Relaxed structures from a DFT study of SiH2Cl2 adsorbed on fluorinated anatase TiO2(101), with 5.2 terminal F and 5.2 bridging F per nm²

They can include metastable forms and reference structures, such as a clean host or a free molecule. Learned potentials proposed many of the starting structures, and made any amorphous part.

A slab (Cl2F24H2O84SiTi48), relaxed in r2SCAN+rVV10 with the first 42 atoms held:
161
Lattice="11.3252 0 0 0 10.2475 0 0 0 36" pbc="T T F"
F 3.767 3.546 5.002
F 7.538 3.544 5.002
F 11.314 3.545 5
F 1.879 8.669 5.002
F 5.65 8.667 5.001
F 9.429 8.669 5.001
F 3.764 1.224 6.089
F 7.542 1.224 6.09
F 11.317 1.224 6.089
F 1.877 6.347 6.089
F 5.652 6.347 6.089
F 9.429 6.348 6.089
Ti 3.766 3.128 6.697
Ti 7.542 3.128 6.697
Ti 11.317 3.127 6.695
Ti 1.878 8.25 6.697
Ti 5.652 8.25 6.696
Ti 9.428 8.251 6.696
O 1.878 3.411 6.979
O 5.653 3.412 6.982
O 9.428 3.411 6.98
O 3.765 8.535 6.982
O 7.541 8.535 6.98
O 11.316 8.536 6.98
O 3.765 4.921 7.495
O 7.541 4.921 7.494
O 11.316 4.92 7.494
O 1.878 10.044 7.495
O 5.653 10.044 7.493
O 9.428 10.045 7.494
Ti 3.766 0.142 7.724
Ti 7.541 0.141 7.724
Ti 11.317 0.142 7.724
Ti 1.879 5.265 7.725
Ti 5.654 5.265 7.725
Ti 9.43 5.266 7.725
O 3.767 1.957 8.402
O 7.542 1.957 8.403
O 11.316 1.958 8.403
O 1.879 7.081 8.402
O 5.655 7.081 8.403
O 9.43 7.081 8.403
O 1.878 4.925 9.568
O 5.653 4.925 9.568
O 9.429 4.925 9.568
O 3.766 10.049 9.567
O 7.541 10.048 9.567
O 11.316 10.049 9.567
Ti 3.766 1.676 10.265
Ti 7.542 1.676 10.264
Ti 11.316 1.676 10.264
Ti 1.879 6.799 10.265
Ti 5.654 6.8 10.265
Ti 9.429 6.799 10.265
O 1.879 2.019 10.468
O 5.654 2.019 10.468
O 9.429 2.019 10.469
O 3.766 7.143 10.467
O 7.542 7.142 10.468
O 11.317 7.143 10.469
O 3.766 3.509 11.025
O 7.541 3.509 11.025
O 11.316 3.509 11.025
O 1.879 8.632 11.024
O 5.654 8.632 11.024
O 9.429 8.632 11.025
Ti 1.879 3.855 11.222
Ti 5.654 3.855 11.222
Ti 9.429 3.855 11.222
Ti 3.767 8.978 11.22
Ti 7.542 8.978 11.22
Ti 11.317 8.979 11.221
O 3.766 0.588 11.906
O 7.541 0.588 11.906
O 11.317 0.589 11.907
O 1.879 5.712 11.907
O 5.654 5.713 11.907
O 9.429 5.712 11.908
O 1.877 3.555 13.095
O 5.654 3.556 13.095
O 9.43 3.555 13.095
O 3.767 8.678 13.093
O 7.541 8.678 13.094
O 11.316 8.679 13.095
Ti 3.766 0.286 13.774
Ti 7.542 0.286 13.773
Ti 11.316 0.287 13.775
Ti 1.879 5.409 13.775
Ti 5.654 5.41 13.774
Ti 9.429 5.409 13.776
O 1.878 0.635 13.976
O 5.654 0.632 13.977
O 9.43 0.635 13.975
O 3.767 5.758 13.977
O 7.542 5.758 13.977
O 11.317 5.757 13.979
O 3.766 2.121 14.536
O 7.542 2.121 14.536
O 11.316 2.121 14.541
O 1.879 7.245 14.537
O 5.654 7.246 14.538
O 9.429 7.245 14.538
Ti 1.879 2.459 14.75
Ti 5.654 2.457 14.749
Ti 9.429 2.459 14.75
Ti 3.766 7.583 14.746
Ti 7.542 7.583 14.746
Ti 11.317 7.583 14.749
O 1.881 4.346 15.431
O 5.654 4.347 15.431
O 9.427 4.346 15.431
O 3.76 9.47 15.427
O 7.548 9.47 15.428
O 11.316 9.471 15.43
O 1.881 2.189 16.611
O 5.654 2.188 16.605
O 9.426 2.189 16.611
O 3.767 7.314 16.609
O 7.541 7.314 16.609
O 11.317 7.315 16.61
Ti 1.879 4.031 17.263
Ti 5.654 4.026 17.259
Ti 9.429 4.031 17.263
Ti 3.766 9.16 17.26
Ti 7.542 9.161 17.26
Ti 11.317 9.159 17.262
O 3.767 4.361 17.518
O 7.541 4.361 17.518
O 11.317 4.366 17.51
O 1.878 9.491 17.514
O 5.654 9.494 17.494
O 9.429 9.491 17.514
O 3.766 0.755 18.035
O 7.542 0.755 18.036
O 11.316 0.756 18.034
O 1.879 5.878 18.029
O 5.654 5.875 18.03
O 9.429 5.878 18.028
Ti 1.88 1.035 18.333
Ti 5.654 1.026 18.339
Ti 9.429 1.035 18.332
Ti 3.767 6.16 18.319
Ti 7.54 6.16 18.319
Ti 11.316 6.158 18.324
F 1.867 2.937 18.91
F 5.654 2.924 18.906
F 9.441 2.937 18.91
F 3.773 8.067 18.904
F 7.534 8.067 18.904
F 11.316 8.062 18.908
F 5.653 0.53 20.009
F 1.876 0.61 20.026
F 9.431 0.61 20.026
F 11.316 5.735 20.018
F 3.767 5.756 20.02
F 7.542 5.757 20.02
Cl 3.975 2.776 21.692
Cl 7.345 2.771 21.682
H 5.664 5.092 21.891
Si 5.663 3.705 22.378
H 5.668 3.609 23.847
